Relaxed crystal structures

K2Ti4O9 (C2/m), relaxed in r2SCAN:
{"group": "C2/m", "cell": {"a": 18.35, "b": 3.772, "c": 12.035, "beta": 106.77}, "sites": [["K", "4i", 0.0227, 0, 0.329], ["K", "4i", 0.0834, 0, 0.0826], ["Ti", "4i", 0.2537, 0, 0.834], ["Ti", "4i", 0.2971, 0, 0.6042], ["Ti", "4i", 0.3395, 0, 0.3767], ["Ti", "4i", 0.3788, 0, 0.1389], ["O", "4i", 0.1499, 0, 0.8562], ["O", "4i", 0.1913, 0, 0.6407], ["O", "4i", 0.23, 0, 0.4215], ["O", "4i", 0.2681, 0, 0.2007], ["O", "4i", 0.3175, 0, 0.9734], ["O", "4i", 0.3384, 0, 0.7579], ["O", "4i", 0.3783, 0, 0.5395], ["O", "4i", 0.417, 0, 0.318], ["O", "4i", 0.4678, 0, 0.12]]}

Zn2TiO4 (P4322), relaxed in r2SCAN:
{"group": "P4_322", "cell": {"a": 5.999, "c": 8.38}, "sites": [["Zn", "4a", 0, 0.2432, 0], ["Zn", "4c", 0.2534, 0.2534, 0.625], ["Ti", "4b", 0.5, 0.2376, 0], ["O", "8d", 0.0244, 0.2646, 0.2503], ["O", "8d", 0.265, 0.4844, 0.0168]]}

CdTiO3 (Pna21), relaxed in r2SCAN:
{"group": "Pna2_1", "cell": {"a": 5.428, "b": 5.302, "c": 7.67}, "sites": [["Cd", "4a", 0.0396, 0.0103, 0], ["Ti", "4a", 0.0072, 0.499, 0.2517], ["O", "4a", 0.0295, 0.4071, 0.4883], ["O", "4a", 0.1926, 0.8021, 0.2872], ["O", "4a", 0.2157, 0.7951, 0.6902]]}

BaTiO3 (P4mm), relaxed in r2SCAN:
{"group": "P4mm", "cell": {"a": 3.972, "c": 4.113}, "sites": [["Ba", "1a", 0, 0, 0], ["Ti", "1b", 0.5, 0.5, 0.4819], ["O", "1b", 0.5, 0.5, 0.0391], ["O", "2c", 0.5, 0, 0.5222]]}

KLaTiO4 (P4/nmm), relaxed in r2SCAN:
{"group": "P4/nmm", "origin": 2, "cell": {"a": 3.834, "c": 13.51}, "sites": [["K", "2c", 0.25, 0.25, 0.0928], ["La", "2c", 0.25, 0.25, 0.3947], ["Ti", "2c", 0.25, 0.25, 0.7592], ["O", "2c", 0.25, 0.25, 0.5688], ["O", "2c", 0.25, 0.25, 0.888], ["O", "4f", 0.75, 0.25, 0.2718]]}

Ba2TiO4 (I4/mmm), relaxed in r2SCAN:
{"group": "I4/mmm", "cell": {"a": 4.006, "c": 13.348}, "sites": [["Ba", "4e", 0, 0, 0.3554], ["Ti", "2a", 0, 0, 0], ["O", "4c", 0, 0.5, 0], ["O", "4e", 0, 0, 0.1478]]}

Li2Ti3O7 (P21/m), relaxed in r2SCAN:
{"group": "P2_1/m", "cell": {"a": 7.535, "b": 3.727, "c": 9.363, "beta": 97.35}, "sites": [["Li", "2e", 0.0741, 0.25, 0.0939], ["Li", "2e", 0.9004, 0.25, 0.6751], ["Ti", "2e", 0.2345, 0.25, 0.8416], ["Ti", "2e", 0.3348, 0.25, 0.5322], ["Ti", "2e", 0.4473, 0.25, 0.2211], ["O", "2e", 0.0093, 0.25, 0.8756], ["O", "2e", 0.1465, 0.25, 0.6291], ["O", "2e", 0.2432, 0.25, 0.3366], ["O", "2e", 0.3207, 0.25, 0.051], ["O", "2e", 0.4929, 0.25, 0.7425], ["O", "2e", 0.5944, 0.25, 0.4513], ["O", "2e", 0.6957, 0.25, 0.1641]]}

Na2Ti3O7 (P21/m), relaxed in r2SCAN:
{"group": "P2_1/m", "cell": {"a": 8.553, "b": 3.785, "c": 9.135, "beta": 101.77}, "sites": [["Na", "2e", -0.001, 0.25, 0.1583], ["Na", "2e", 0.1818, 0.25, 0.5872], ["Ti", "2e", 0.5309, 0.25, 0.28], ["Ti", "2e", 0.6474, 0.25, 0.9851], ["Ti", "2e", 0.7496, 0.25, 0.676], ["O", "2e", 0.3034, 0.25, 0.3169], ["O", "2e", 0.415, 0.25, 0.0436], ["O", "2e", 0.5152, 0.25, 0.7534], ["O", "2e", 0.6497, 0.25, 0.4625], ["O", "2e", 0.7188, 0.25, 0.1878], ["O", "2e", 0.8255, 0.25, 0.909], ["O", "2e", 0.9446, 0.25, 0.6536]]}

MgTiO3 (R3c), relaxed in r2SCAN:
{"group": "R3c", "cell": {"a": 5.069, "c": 13.74}, "sites": [["Mg", "6a", 0, 0, 0.285], ["Ti", "6a", 0, 0, -0.0009], ["O", "18b", 0.0426, 0.3465, 0.0585]]}
